Relaxed crystal structures

NbVNi (R-3m), relaxed in r2SCAN:
{"group": "R-3m", "cell": {"a": 4.901, "c": 36.039}, "sites": [["Nb", "6c", 0, 0, 0.3195], ["Nb", "6c", 0, 0, 0.2379], ["Nb", "6c", 0, 0, 0.4569], ["V", "3a", 0, 0, 0], ["V", "6c", 0, 0, 0.1076], ["V", "9d", 0.5, 0, 0.5], ["Ni", "18h", 0.1704, 0.8296, 0.0537]]}

V2Ni3Si (R-3m), relaxed in r2SCAN:
{"group": "R-3m", "cell": {"a": 4.693, "c": 33.118}, "sites": [["V", "6c", 0, 0, 0.3184], ["V", "6c", 0, 0, 0.2369], ["V", "6c", 0, 0, 0.4592], ["Si", "3a", 0, 0, 0], ["Si", "6c", 0, 0, 0.1106], ["Ni", "9d", 0.5, 0, 0.5], ["Ni", "18h", 0.17, 0.83, 0.0551]]}
